Relaxed surfaces of SrCaC2O6 (Pmc21)

Miller indices refer to the conventional cell with roughly a = 5.2 Å, b = 6.4 Å, c = 7.3 Å. A slab's termination, or an adsorbate's site, needn't be the most stable one. Unless it was free, the lattice is the bulk crystal's, which may come from another functional.

A (102) slab (16 C, 8 Ca, 48 O and 8 Sr atoms), relaxed in r2SCAN with the first 40 atoms held:
80
Lattice="6.392 0 0 0 12.8059 0 0 0 25.8369" pbc="T T F"
O 3.146 0.993 10.708
O 0.878 4.222 10.741
O 3.246 7.396 10.708
O 5.514 10.624 10.741
Sr 5.68 6.317 11.097
Sr 0.712 12.72 11.097
Ca 3.084 3.303 11.365
Ca 3.308 9.706 11.365
C 0.246 3.419 11.531
C 6.146 9.822 11.531
C 3.745 0.265 11.599
C 2.647 6.668 11.599
O 5.431 3.667 11.885
O 0.961 10.07 11.885
O 0.878 2.402 12.014
O 3.246 5.582 11.977
O 5.514 8.805 12.014
O 3.146 11.985 11.977
O 4.833 0.631 12.121
O 1.559 7.034 12.121
O 3.246 3.098 13.716
O 5.514 6.327 13.749
O 3.146 9.501 13.716
O 0.878 12.73 13.749
Sr 5.68 2.019 14.105
Sr 0.712 8.422 14.105
Ca 3.308 5.408 14.373
Ca 3.084 11.811 14.373
C 6.146 5.525 14.539
C 0.246 11.927 14.539
C 2.647 2.37 14.607
C 3.745 8.773 14.607
O 0.961 5.772 14.893
O 5.431 12.175 14.893
O 3.246 1.284 14.985
O 5.514 4.508 15.022
O 3.146 7.687 14.985
O 0.878 10.911 15.022
O 1.559 2.736 15.129
O 4.833 9.139 15.129
O 5.482 2.186 7.611
O 0.91 8.589 7.611
O 2.926 5.335 7.72
O 3.466 11.738 7.72
C 6.234 1.371 8.264
Sr 0.687 4.192 8.321
C 0.158 7.774 8.264
Sr 5.705 10.595 8.321
O 1.097 1.626 8.393
O 5.295 8.029 8.393
Ca 3.423 1.179 8.461
C 3.653 4.61 8.503
Ca 2.969 7.582 8.461
C 2.739 11.013 8.503
O 5.691 0.352 8.845
O 0.701 6.755 8.845
O 3.148 3.484 8.92
O 4.791 5.004 8.9
O 3.244 9.887 8.92
O 1.601 11.407 8.9
O 5.5 1.962 16.634
O 0.892 8.365 16.634
O 3.175 5.198 16.651
O 3.217 11.601 16.651
Sr 0.699 4.092 17.198
Sr 5.693 10.495 17.198
Ca 3.262 1.073 17.429
Ca 3.13 7.476 17.429
C 6.118 1.16 17.474
C 3.746 4.364 17.519
C 0.274 7.563 17.474
C 2.646 10.767 17.519
O 0.945 1.4 17.761
O 3.054 3.319 17.819
O 5.447 7.803 17.761
O 3.338 9.722 17.819
O 5.43 0.205 17.986
O 4.854 4.638 18.021
O 0.962 6.608 17.986
O 1.538 11.041 18.021

A (010) slab (8 C, 4 Ca, 24 O and 4 Sr atoms), relaxed in r2SCAN:
40
Lattice="5.2457 0 0 0 7.343 0 0 0 27.6924" pbc="T T F"
O 2.623 7.165 7.47
C 2.623 5.985 7.998
Sr 0 7.31 8.07
O 1.519 5.41 8.331
O 3.727 5.41 8.331
O 0 2.18 9.068
C 0 2.923 10.07
Ca 2.623 5.074 10.437
O 1.114 7.076 10.569
O 4.131 7.076 10.569
O 1.107 3.294 10.656
O 4.139 3.294 10.656
Ca 2.623 1.494 10.926
C 0 6.762 11.16
O 0 6.123 12.251
O 2.623 4.51 12.815
O 1.514 1.498 13.052
O 3.732 1.498 13.052
Sr 0 3.681 13.088
C 2.623 1.298 13.686
C 2.623 4.969 14.006
Sr 0 0.009 14.605
O 1.514 5.17 14.64
O 3.732 5.17 14.64
O 2.623 0.839 14.877
O 0 2.451 15.441
C 0 3.09 16.533
Ca 2.623 5.166 16.767
O 1.107 6.966 17.037
O 4.139 6.966 17.037
O 1.114 3.405 17.123
O 4.131 3.405 17.123
Ca 2.623 1.402 17.256
C 0 6.594 17.623
O 0 5.851 18.625
O 1.519 1.739 19.362
O 3.727 1.739 19.362
Sr 0 3.638 19.622
C 2.623 2.313 19.694
O 2.623 3.493 20.222

A (001) slab (8 C, 4 Ca, 24 O and 4 Sr atoms), relaxed in r2SCAN with the first 15 atoms held:
40
Lattice="5.2457 0 0 0 6.392 0 0 0 29.1731" pbc="T T F"
O 2.623 0.961 12.006
Sr 0 0.712 12.88
O 1.107 3.146 13.18
O 4.139 3.146 13.18
C 0 3.745 13.492
O 0 4.833 14.13
Ca 2.623 3.084 15.043
O 1.513 0.878 15.059
O 3.733 0.878 15.059
C 2.623 0.246 15.246
O 2.623 5.431 15.677
Sr 0 5.68 16.552
O 1.107 3.246 16.852
O 4.139 3.246 16.852
C 0 2.647 17.164
O 1.516 0.692 7.736
O 3.73 0.692 7.736
C 2.623 0.03 7.758
Ca 2.623 2.786 7.877
O 2.623 5.137 7.861
Sr 0 5.659 9.224
O 1.105 3.222 9.511
O 4.14 3.222 9.511
C 0 2.608 9.816
O 0 1.506 10.407
O 1.516 5.543 11.288
O 3.73 5.543 11.288
Ca 2.623 3.34 11.478
C 2.623 6.177 11.515
O 0 1.536 17.753
O 1.514 5.574 18.613
O 3.732 5.574 18.613
C 2.623 6.191 18.841
Ca 2.623 3.369 18.899
O 2.623 0.973 19.35
Sr 0 0.768 20.15
O 1.092 3.135 20.52
O 4.153 3.135 20.52
C 0 3.788 20.762
O 0 4.965 21.204

A (101) slab (12 C, 6 Ca, 36 O and 6 Sr atoms), relaxed in r2SCAN with the first 24 atoms held:
60
Lattice="6.392 0 0 0 9.0242 0 0 0 28.9671" pbc="T T F"
O 3.146 3.815 11.968
O 5.431 6.728 12.187
Sr 0.712 2.927 12.695
O 0.878 5.579 12.73
O 5.514 0.833 13.058
C 3.745 3.426 13.051
O 4.833 3.944 13.421
O 3.146 2.528 13.77
Ca 3.308 0.175 13.952
C 6.146 0.34 14.07
O 3.246 6.802 14.103
O 0.961 0.691 14.321
Sr 5.68 5.915 14.829
O 5.514 8.567 14.864
O 0.878 3.821 15.192
C 2.647 6.413 15.185
O 1.559 6.932 15.556
O 3.246 5.515 15.904
Ca 3.084 3.163 16.086
O 3.146 0.766 16.237
C 0.246 3.327 16.204
O 5.431 3.679 16.455
O 0.878 2.53 16.999
Sr 0.712 8.902 16.963
O 2.987 7.023 7.856
O 5.638 3.939 8.588
Sr 0.841 6.002 8.627
C 3.801 6.652 8.748
O 4.991 7.131 8.876
C 6.354 3.419 9.522
O 1.223 3.698 9.581
O 3.391 5.728 9.61
Ca 3.562 3.371 9.759
O 3.426 1.078 10.008
O 5.779 2.708 10.431
Sr 5.602 8.953 10.733
C 2.679 0.514 10.892
O 0.863 6.844 10.904
O 1.494 0.896 11.117
O 3.213 8.572 11.595
Ca 3.085 6.237 11.912
C 0.238 6.361 11.944
O 5.486 6.833 17.219
C 3.778 0.399 17.33
O 4.869 0.943 17.621
O 3.196 8.549 18.084
Ca 3.283 6.136 18.205
O 3.24 3.824 18.284
C 6.131 6.329 18.259
O 0.973 6.621 18.4
Sr 5.751 2.913 19.126
O 5.453 5.606 19.066
O 0.904 0.824 19.368
C 2.684 3.402 19.414
O 1.564 3.812 19.763
O 3.412 2.596 20.112
Ca 3.109 0.428 20.386
C 0.332 0.341 20.464
O 5.454 0.5 20.598
O 1.091 8.831 21.327
